Relaxed structures: P21/c La2Si2O7(001) on P63/mmc SrAgP(10-12)

2 cells of La2Si2O7(001) on 2 of SrAgP(10-12), with [010] along [1-210]; the film is strained by +3.5% and +0.5% in the plane and −1.4% along its normal. The learned potential PET-MAD placed the film on the substrate, for up to three pairs of terminations. DFT then relaxed up to 6 Å on each side of the interface, with the rest of the substrate held and the rest of the film rigid, and the same atoms of each slab alone.

The interface (32 Ag, 24 La, 84 O, 32 P, 24 Si and 32 Sr atoms), relaxed in r2SCAN+rVV10:
228
Lattice="8.7879 0 0 0 11.2251 0 0 0 56" pbc="T T F"
Ag 2.199 1.333 6.985
Ag 6.593 1.333 6.985
P 0.003 6.691 7.008
P 4.397 6.691 7.008
Sr 2.199 4.588 7.154
Sr 6.593 4.588 7.154
Sr 4.393 9.913 7.399
Sr 8.787 9.913 7.399
P 0.003 1.975 7.633
P 4.397 1.975 7.633
Ag 2.2 7.655 7.637
Ag 6.594 7.655 7.637
Ag 0.002 3.762 9.503
Ag 4.396 3.762 9.503
P 2.199 9.411 9.585
P 6.593 9.411 9.585
Sr 2.196 1.386 10.12
Sr 6.59 1.386 10.12
Sr 0 6.971 10.055
Sr 4.394 6.971 10.055
P 2.198 4.546 10.532
P 6.592 4.546 10.532
Ag 0.003 10.215 10.563
Ag 4.397 10.215 10.563
P 0 0.702 12.389
P 4.394 0.702 12.389
Ag 2.197 6.314 12.389
Ag 6.591 6.314 12.389
Sr 0 3.938 12.856
Sr 4.394 3.938 12.856
Sr 2.197 9.55 12.856
Sr 6.591 9.55 12.856
Ag 2.197 1.562 13.322
Ag 6.591 1.562 13.322
P 0 7.174 13.322
P 4.394 7.174 13.322
P 2.197 3.282 15.186
P 6.591 3.282 15.186
Ag 0 8.894 15.186
Ag 4.394 8.894 15.186
Sr 0 0.905 15.653
Sr 4.394 0.905 15.653
Sr 2.197 6.518 15.653
Sr 6.591 6.518 15.653
Ag 0 4.142 16.119
Ag 4.394 4.142 16.119
P 2.197 9.754 16.119
P 6.591 9.754 16.119
Ag 2.197 0.249 17.984
Ag 6.591 0.249 17.984
P 0 5.861 17.984
P 4.394 5.861 17.984
Sr 2.197 3.485 18.45
Sr 6.591 3.485 18.45
Sr 0 9.098 18.45
Sr 4.394 9.098 18.45
P 0 1.109 18.916
P 4.394 1.109 18.916
Ag 2.197 6.721 18.916
Ag 6.591 6.721 18.916
Ag 0 2.829 20.781
Ag 4.394 2.829 20.781
P 2.197 8.441 20.781
P 6.591 8.441 20.781
Sr 2.197 0.453 21.247
Sr 6.591 0.453 21.247
Sr 0 6.065 21.247
Sr 4.394 6.065 21.247
P 2.197 3.689 21.713
P 6.591 3.689 21.713
Ag 0 9.302 21.713
Ag 4.394 9.302 21.713
Ag 2.2 5.344 23.646
Ag 6.594 5.36 23.566
P 4.413 11.054 23.584
P 8.778 11.053 23.582
Sr 0.016 2.983 24.037
Sr 4.39 2.994 23.986
Sr 2.216 8.57 24.03
Sr 6.557 8.592 24.014
P 4.404 6.146 24.522
P 8.781 6.2 24.495
Ag 2.178 0.566 24.562
Ag 6.622 0.589 24.626
P 2.228 2.445 26.325
Ag 8.774 8.032 26.303
Ag 4.329 7.75 26.441
P 6.6 2.427 26.467
Sr 6.704 5.588 26.738
Sr 4.344 10.946 26.796
Sr 1.877 5.698 27.022
P 6.503 8.84 27.052
P 2.235 8.86 27.097
Ag 4.364 2.978 27.194
Sr 0.114 10.97 27.19
Ag 0.098 2.929 27.289
O 8.564 6.031 28.567
O 8.402 0.953 29.19
La 6.703 2.45 29.555
O 8.689 3.578 29.631
La 7.327 7.929 29.636
O 8.598 9.664 29.768
Si 8.273 5.094 29.88
O 6.623 5.18 30.077
Si 8.043 11.068 30.304
O 6.408 11.209 30.463
O 0.194 5.809 31.183
O 5.679 7.896 31.355
O 5.36 2.65 31.453
La 4.591 5.514 31.609
O 8.7 0.174 31.743
O 2.642 6.89 31.688
La 4.38 11.199 31.672
O 2.442 1.289 31.779
O 2.401 4.406 32.029
Si 1.531 5.774 32.159
O 2.258 10.04 32.226
Si 1.395 0.181 32.39
Si 5.727 8.232 32.944
Si 5.642 2.717 33.048
O 4.937 9.606 33.342
O 7.266 8.289 33.45
O 7.211 2.685 33.455
O 4.938 4.1 33.547
O 4.906 6.976 33.619
O 4.849 1.409 33.654
O 1.166 6.145 33.698
La 2.515 2.747 33.767
La 2.549 8.263 33.752
O 1.202 0.633 33.926
O 0.602 3.387 34.869
O 0.63 8.962 34.875
Si 7.86 2.884 34.956
Si 7.878 8.499 34.958
La 5.191 5.58 35.642
La 5.191 11.193 35.642
O 7.654 1.515 35.844
O 7.147 4.114 35.754
O 7.654 7.128 35.844
O 7.147 9.727 35.754
O 3.273 3.997 35.925
O 3.273 9.609 35.925
O 2.772 1.403 35.979
O 2.772 7.016 35.979
La 0.779 5.559 36.113
La 0.779 11.171 36.113
Si 3.463 2.627 36.805
Si 3.463 8.239 36.805
O 5.002 2.153 36.926
O 5.002 7.766 36.926
O 5.867 5.107 37.882
O 5.867 10.72 37.882
La 6.94 2.787 37.972
La 6.94 8.4 37.972
O 0.4 4.087 38.084
O 0.4 9.7 38.084
O 2.803 2.819 38.281
O 2.803 8.431 38.281
O 0.49 1.468 38.363
O 0.49 7.08 38.363
Si 1.259 2.846 38.771
Si 1.259 8.458 38.771
Si 5.763 5.425 39.461
Si 5.763 11.038 39.461
O 6.529 1.191 39.87
O 4.216 5.448 39.948
O 6.529 6.804 39.87
O 4.216 11.06 39.948
O 6.623 4.186 40.149
O 6.623 9.798 40.149
O 1.157 3.162 40.35
La 0.081 5.487 40.264
O 1.157 8.774 40.35
La 0.081 11.1 40.264
O 2.018 0.494 41.317
O 2.018 6.107 41.317
Si 3.559 0.026 41.426
Si 3.559 5.638 41.426
La 6.24 2.713 42.12
La 6.24 8.325 42.12
O 4.248 1.253 42.249
O 4.248 6.866 42.249
O 3.76 4.271 42.308
O 3.76 9.884 42.308
O 8.153 1.138 42.39
O 8.153 6.751 42.39
O 8.665 4.152 42.479
O 8.665 9.765 42.479
La 1.835 2.689 42.591
La 1.835 8.302 42.591
Si 7.958 5.384 43.279
Si 7.958 10.997 43.279
O 6.406 4.979 43.369
O 6.406 10.591 43.369
O 5.842 2.148 44.42
O 5.842 7.76 44.42
La 4.518 5.588 44.492
La 4.518 11.201 44.492
O 2.16 1.264 44.565
O 2.16 6.877 44.565
O 2.081 4.24 44.779
O 8.583 5.603 44.772
O 2.081 9.853 44.779
O 8.583 11.216 44.772
Si 1.34 0 45.237
Si 1.34 5.613 45.237
Si 5.588 2.529 45.981
Si 5.588 8.142 45.981
O 4.665 3.867 46.122
O 4.665 9.48 46.122
O 4.539 1.371 46.515
La 2.557 2.687 46.532
O 4.539 6.984 46.515
La 2.557 8.299 46.532
O 1.488 0.273 46.832
O 7 2.635 46.767
O 1.488 5.886 46.832
O 7 8.248 46.767
O 0.654 3.123 47.829
O 0.654 8.736 47.829
Si 7.835 2.8 48.155
Si 7.835 8.413 48.155
La 0.362 5.415 48.834
La 0.362 11.028 48.834
O 7.779 1.438 48.996
O 7.418 4.122 48.971
O 7.779 7.05 48.996
O 7.418 9.735 48.971

The strained slab of P21/c La2Si2O7(001) alone (24 La, 84 O and 24 Si atoms), relaxed in r2SCAN+rVV10:
132
Lattice="8.7879 0 0 0 11.2251 0 0 0 33.6" pbc="T T F"
O 8.141 1.164 6.824
O 8.137 6.777 6.823
O 8.488 4.112 7.005
O 8.488 9.724 7.005
La 6.77 2.807 7.111
La 6.768 8.421 7.11
Si 8.015 5.466 7.741
Si 8.017 11.079 7.741
O 6.388 5.189 8.015
O 6.389 10.804 8.014
O 5.558 2.409 9.079
O 5.558 8.022 9.079
O 0.005 0.062 9.16
O 0.005 5.675 9.159
O 2.481 1.278 9.414
La 4.467 5.585 9.379
O 2.481 6.891 9.414
La 4.468 11.198 9.379
O 2.337 4.411 9.832
O 2.337 10.023 9.833
Si 1.418 0.14 9.957
Si 1.418 5.753 9.956
Si 5.701 2.663 10.68
Si 5.701 8.275 10.68
O 7.249 2.656 11.146
O 4.958 4.042 11.129
O 7.249 8.269 11.146
O 4.958 9.654 11.129
O 4.868 1.398 11.335
O 4.868 7.011 11.335
O 1.153 0.553 11.506
La 2.512 2.674 11.451
O 1.152 6.165 11.505
La 2.513 8.287 11.451
O 0.617 3.344 12.578
O 0.617 8.957 12.578
Si 7.869 2.863 12.652
Si 7.869 8.475 12.652
La 5.187 5.558 13.331
La 5.187 11.171 13.331
O 7.143 4.092 13.443
O 7.143 9.704 13.443
O 7.65 1.492 13.533
O 7.65 7.105 13.533
O 3.269 3.974 13.614
O 3.269 9.586 13.614
O 2.768 1.381 13.668
O 2.768 6.993 13.668
La 0.775 5.536 13.802
La 0.775 11.149 13.802
Si 3.459 2.604 14.494
Si 3.459 8.217 14.494
O 4.998 2.131 14.615
O 4.998 7.743 14.615
O 5.863 5.084 15.571
O 5.863 10.697 15.571
La 6.936 2.764 15.661
La 6.936 8.377 15.661
O 0.397 4.064 15.774
O 0.397 9.677 15.774
O 2.8 2.796 15.97
O 2.8 8.409 15.97
O 0.486 1.445 16.052
O 0.486 7.058 16.052
Si 1.255 2.823 16.46
Si 1.255 8.436 16.46
Si 5.759 5.402 17.15
Si 5.759 11.015 17.15
O 6.525 1.168 17.559
O 4.213 5.425 17.637
O 6.525 6.781 17.559
O 4.213 11.038 17.637
O 6.619 4.163 17.838
O 6.619 9.775 17.838
O 1.153 3.139 18.039
La 0.077 5.464 17.953
O 1.153 8.751 18.039
La 0.077 11.077 17.953
O 2.014 0.472 19.006
O 2.014 6.085 19.006
Si 3.555 0.003 19.115
Si 3.555 5.616 19.115
La 6.236 2.69 19.808
La 6.236 8.303 19.808
O 4.244 1.23 19.938
O 4.244 6.843 19.938
O 3.756 4.248 19.997
O 3.756 9.861 19.997
O 8.15 1.116 20.079
O 8.15 6.728 20.079
O 8.662 4.13 20.168
O 8.662 9.742 20.168
La 1.831 2.667 20.28
La 1.831 8.279 20.28
Si 7.954 5.362 20.968
Si 7.954 10.974 20.968
O 6.402 4.956 21.058
O 6.402 10.568 21.058
O 5.838 2.125 22.109
O 5.838 7.738 22.109
La 4.514 5.566 22.18
La 4.514 11.178 22.18
O 2.156 1.242 22.254
O 2.156 6.854 22.254
O 2.077 4.218 22.468
O 8.579 5.581 22.462
O 2.077 9.83 22.468
O 8.579 11.193 22.462
Si 1.337 5.59 22.926
Si 1.337 11.203 22.926
Si 5.584 2.507 23.671
Si 5.584 8.119 23.671
O 4.661 3.845 23.811
O 4.661 9.457 23.811
O 4.535 1.349 24.204
La 2.554 2.664 24.221
O 4.535 6.961 24.204
La 2.554 8.277 24.221
O 1.485 0.251 24.521
O 6.997 2.612 24.456
O 1.485 5.863 24.521
O 6.997 8.225 24.456
O 0.65 3.101 25.518
O 0.65 8.713 25.518
Si 7.831 2.777 25.844
Si 7.831 8.39 25.844
La 0.358 5.393 26.523
La 0.358 11.005 26.523
O 7.775 1.415 26.685
O 7.414 4.099 26.66
O 7.775 7.027 26.685
O 7.414 9.712 26.66

The interface (32 Ag, 24 La, 84 O, 32 P, 24 Si and 32 Sr atoms), relaxed in r2SCAN+rVV10:
228
Lattice="8.7879 0 0 0 11.2251 0 0 0 56" pbc="T T F"
Ag 2.199 1.333 7.258
Ag 6.593 1.333 7.258
P 0.003 6.691 7.28
P 4.397 6.691 7.28
Sr 2.199 4.588 7.427
Sr 6.593 4.588 7.427
Sr 4.393 9.913 7.672
Sr 8.787 9.913 7.672
P 0.003 1.975 7.906
P 4.397 1.975 7.906
Ag 2.2 7.655 7.91
Ag 6.594 7.655 7.91
Ag 0.002 3.762 9.775
Ag 4.396 3.762 9.775
P 2.199 9.411 9.858
P 6.593 9.411 9.858
Sr 0 6.971 10.328
Sr 4.394 6.971 10.328
Sr 2.196 1.386 10.393
Sr 6.59 1.386 10.393
P 2.198 4.546 10.805
P 6.592 4.546 10.805
Ag 0.003 10.215 10.836
Ag 4.397 10.215 10.836
P 0 0.702 12.662
P 4.394 0.702 12.662
Ag 2.197 6.314 12.662
Ag 6.591 6.314 12.662
Sr 0 3.938 13.128
Sr 4.394 3.938 13.128
Sr 2.197 9.55 13.128
Sr 6.591 9.55 13.128
Ag 2.197 1.562 13.595
Ag 6.591 1.562 13.595
P 0 7.174 13.595
P 4.394 7.174 13.595
P 2.197 3.282 15.459
P 6.591 3.282 15.459
Ag 0 8.894 15.459
Ag 4.394 8.894 15.459
Sr 0 0.905 15.925
Sr 4.394 0.905 15.925
Sr 2.197 6.518 15.925
Sr 6.591 6.518 15.925
Ag 0 4.142 16.392
Ag 4.394 4.142 16.392
P 2.197 9.754 16.392
P 6.591 9.754 16.392
Ag 2.197 0.249 18.256
Ag 6.591 0.249 18.256
P 0 5.861 18.256
P 4.394 5.861 18.256
Sr 2.197 3.485 18.723
Sr 6.591 3.485 18.723
Sr 0 9.098 18.723
Sr 4.394 9.098 18.723
P 0 1.109 19.189
P 4.394 1.109 19.189
Ag 2.197 6.721 19.189
Ag 6.591 6.721 19.189
Ag 0 2.829 21.053
Ag 4.394 2.829 21.053
P 2.197 8.441 21.053
P 6.591 8.441 21.053
Sr 2.197 0.453 21.52
Sr 6.591 0.453 21.52
Sr 0 6.065 21.52
Sr 4.394 6.065 21.52
P 2.197 3.689 21.986
P 6.591 3.689 21.986
Ag 0 9.302 21.986
Ag 4.394 9.302 21.986
Ag 6.583 5.39 23.819
P 4.413 11.081 23.835
P 8.769 11.08 23.83
Ag 2.185 5.364 23.929
Sr 0.001 3.032 24.274
Sr 4.362 3.023 24.293
Sr 2.179 8.581 24.29
Sr 6.614 8.621 24.314
Ag 2.217 0.602 24.797
P 4.395 6.244 24.76
P 8.768 6.193 24.797
Ag 6.577 0.644 24.856
P 2.123 2.51 26.541
Ag 4.386 8.04 26.616
Ag 0.03 7.841 26.711
P 6.572 2.406 26.793
Sr 6.446 5.622 26.977
Sr 0.077 11.031 27.017
P 2.152 8.963 27.301
Sr 4.357 11.035 27.254
Sr 2.367 5.779 27.381
P 6.663 8.885 27.416
Ag 0.007 3.042 27.531
Ag 4.258 2.964 27.503
O 4.831 5.977 28.829
O 4.823 0.639 29.473
O 4.466 3.555 29.838
La 6.311 2.312 29.887
Si 4.089 5.108 30.01
O 2.508 5.455 29.954
La 5.741 7.994 30.041
O 4.152 9.428 30.141
Si 3.949 10.979 30.53
O 2.417 0.204 30.607
O 1.32 3.081 31.377
O 4.789 5.641 31.431
O 1.273 8.43 31.419
O 7.068 4.048 31.481
La 0.712 5.294 31.453
La 0.601 10.734 31.528
O 6.892 9.586 31.584
O 7.14 0.965 31.768
O 7.153 6.625 31.846
O 4.669 11.215 32.003
Si 6.234 5.302 32.158
Si 6.231 10.916 32.293
Si 1.614 2.652 32.896
Si 1.667 8.19 32.949
O 0.904 1.238 33.333
O 3.172 2.704 33.382
O 1.005 6.771 33.432
O 3.24 8.27 33.372
La 7.383 2.637 33.739
O 0.793 3.879 33.687
O 6.123 4.929 33.72
La 7.406 8.253 33.746
O 0.875 9.449 33.704
O 6.472 10.658 33.86
O 5.4 2.044 34.734
O 5.428 7.671 34.764
Si 3.848 2.488 34.858
Si 3.87 8.094 34.876
La 1.216 5.397 35.574
La 1.216 11.01 35.574
O 3.171 1.251 35.687
O 3.171 6.863 35.687
O 3.678 3.85 35.776
O 3.678 9.463 35.776
O 8.086 1.369 35.858
O 7.585 3.962 35.912
O 8.086 6.981 35.858
O 7.585 9.574 35.912
La 5.592 5.419 36.046
La 5.592 11.031 36.046
Si 8.276 2.738 36.738
Si 8.276 8.351 36.738
O 1.027 3.212 36.858
O 1.027 8.825 36.858
O 1.892 0.258 37.815
O 1.892 5.871 37.815
La 2.965 2.578 37.904
La 2.965 8.191 37.904
O 5.213 1.278 38.017
O 5.213 6.891 38.017
O 7.616 2.546 38.213
O 7.616 8.159 38.213
O 5.303 3.897 38.296
O 5.303 9.51 38.296
Si 6.072 2.52 38.704
Si 6.072 8.132 38.704
Si 1.787 5.553 39.393
Si 1.787 11.165 39.393
O 2.554 4.174 39.802
O 2.554 9.787 39.802
O 0.241 5.53 39.881
O 0.241 11.142 39.881
O 2.647 1.18 40.082
O 2.647 6.792 40.082
La 4.894 5.491 40.196
La 4.894 11.103 40.196
O 5.97 2.204 40.282
O 5.97 7.816 40.282
O 6.83 4.871 41.249
O 6.83 10.483 41.249
Si 8.372 5.34 41.358
Si 8.372 10.952 41.358
La 2.265 2.652 42.052
La 2.265 8.265 42.052
O 8.572 1.094 42.24
O 0.273 4.112 42.182
O 8.572 6.707 42.24
O 0.273 9.725 42.182
O 4.178 4.227 42.322
O 4.178 9.839 42.322
O 4.69 1.213 42.411
O 4.69 6.825 42.411
La 6.648 2.676 42.523
La 6.648 8.288 42.523
Si 3.983 5.593 43.211
Si 3.983 11.206 43.211
O 2.431 0.387 43.301
O 2.431 5.999 43.301
O 1.484 3.047 44.301
O 1.484 8.659 44.301
O 7.001 4.202 44.392
La 0.473 5.418 44.366
O 7.001 9.814 44.392
La 0.473 11.03 44.366
O 6.917 1.254 44.671
O 4.648 5.416 44.696
O 6.917 6.867 44.671
O 4.648 11.029 44.696
Si 6.213 5.464 45.149
Si 6.213 11.077 45.149
Si 1.618 2.753 45.882
Si 1.618 8.366 45.882
O 0.837 1.37 46.317
O 3.175 2.688 46.31
O 0.837 6.983 46.317
O 3.175 8.3 46.31
La 7.132 2.843 46.553
O 0.768 3.989 46.584
La 7.132 8.456 46.553
O 0.768 9.601 46.584
O 6.578 5.173 46.678
O 6.578 10.785 46.678
O 5.356 2.545 47.775
O 5.356 8.158 47.775
Si 3.78 2.825 47.866
Si 3.78 8.438 47.866
La 1.73 0.016 48.219
La 1.73 5.629 48.219
O 3.393 4.324 48.342
O 3.393 9.936 48.342
O 2.902 1.759 48.722
O 2.902 7.371 48.722

The strained slab of P21/c La2Si2O7(001) alone (24 La, 84 O and 24 Si atoms), relaxed in r2SCAN+rVV10:
132
Lattice="8.7879 0 0 0 11.2251 0 0 0 33.6" pbc="T T F"
O 3.862 9.64 6.995
O 5.056 0.826 7.089
O 4.711 6.29 7.198
La 6.168 2.551 7.708
O 4.311 3.653 7.733
Si 4.053 11.019 7.798
Si 3.997 5.169 8.108
O 2.639 0.359 8.324
O 2.469 5.691 8.343
La 4.03 8.037 8.447
O 1.749 8.655 9.231
O 4.872 10.482 9.207
O 1.155 2.968 9.28
O 7.011 4.099 9.401
La 0.546 5.293 9.425
La 0.802 11.001 9.361
O 7.453 9.823 9.534
O 6.79 1.151 9.631
O 4.654 5.498 9.634
O 7.091 6.623 9.963
Si 6.268 10.857 9.984
Si 6.17 5.307 10.171
Si 1.584 2.688 10.8
Si 1.743 8.31 10.806
O 0.982 6.931 11.204
O 3.327 8.271 11.241
O 0.895 1.272 11.285
O 3.153 2.709 11.253
O 0.953 9.563 11.506
La 7.318 2.647 11.608
O 0.808 3.95 11.563
La 7.421 8.364 11.571
O 6.109 10.589 11.582
O 6.124 4.806 11.704
O 5.38 2.043 12.638
Si 3.837 2.514 12.735
O 5.457 7.668 12.67
Si 3.913 8.11 12.777
La 1.206 5.424 13.446
La 1.206 11.037 13.446
O 3.162 1.278 13.558
O 3.669 3.877 13.648
O 3.162 6.89 13.558
O 3.669 9.49 13.648
O 8.076 1.395 13.73
O 8.076 7.008 13.73
O 7.576 3.989 13.784
O 7.576 9.601 13.784
La 5.582 5.446 13.917
La 5.582 11.058 13.917
Si 8.267 2.765 14.61
Si 8.267 8.378 14.61
O 1.018 3.239 14.73
O 1.018 8.851 14.73
O 1.883 0.285 15.687
O 1.883 5.898 15.687
La 2.955 2.605 15.776
La 2.955 8.218 15.776
O 5.204 1.305 15.889
O 5.204 6.918 15.889
O 7.607 2.573 16.085
O 7.607 8.186 16.085
O 5.294 3.924 16.167
O 5.294 9.537 16.167
Si 6.062 2.546 16.576
Si 6.062 8.159 16.576
Si 1.778 5.58 17.265
Si 1.778 11.192 17.265
O 2.544 4.201 17.674
O 2.544 9.814 17.674
O 0.232 5.557 17.753
O 0.232 11.169 17.753
O 2.638 1.207 17.953
O 2.638 6.819 17.953
La 4.885 5.518 18.068
La 4.885 11.13 18.068
O 5.96 2.231 18.154
O 5.96 7.843 18.154
O 6.821 4.897 19.121
O 6.821 10.51 19.121
Si 8.363 5.366 19.23
Si 8.363 10.979 19.23
La 2.255 2.679 19.924
La 2.255 8.292 19.924
O 8.563 1.121 20.112
O 0.264 4.139 20.053
O 8.563 6.733 20.112
O 0.264 9.752 20.053
O 4.169 4.254 20.194
O 4.169 9.866 20.194
O 4.681 1.24 20.283
O 4.681 6.852 20.283
La 6.638 2.703 20.395
La 6.638 8.315 20.395
Si 3.973 0.008 21.083
Si 3.973 5.62 21.083
O 2.421 0.414 21.173
O 2.421 6.026 21.173
O 1.475 3.074 22.173
La 0.463 5.444 22.238
O 1.475 8.686 22.173
La 0.463 11.057 22.238
O 6.992 4.229 22.264
O 6.992 9.841 22.264
O 6.908 1.281 22.543
O 6.908 6.894 22.543
O 4.639 5.443 22.568
O 4.639 11.056 22.568
Si 6.204 5.491 23.021
Si 6.204 11.104 23.021
Si 1.609 2.78 23.754
Si 1.609 8.393 23.754
O 0.828 1.397 24.189
O 3.166 2.715 24.182
O 0.828 7.01 24.189
O 3.166 8.327 24.182
La 7.122 2.87 24.425
La 7.122 8.483 24.425
O 0.759 4.016 24.456
O 6.569 5.2 24.55
O 0.759 9.628 24.456
O 6.569 10.812 24.55
O 5.347 2.572 25.647
O 5.347 8.184 25.647
Si 3.77 2.852 25.738
Si 3.77 8.465 25.738
La 1.721 0.043 26.091
La 1.721 5.655 26.091
O 3.383 4.351 26.214
O 3.383 9.963 26.214
O 2.893 1.785 26.594
O 2.893 7.398 26.594
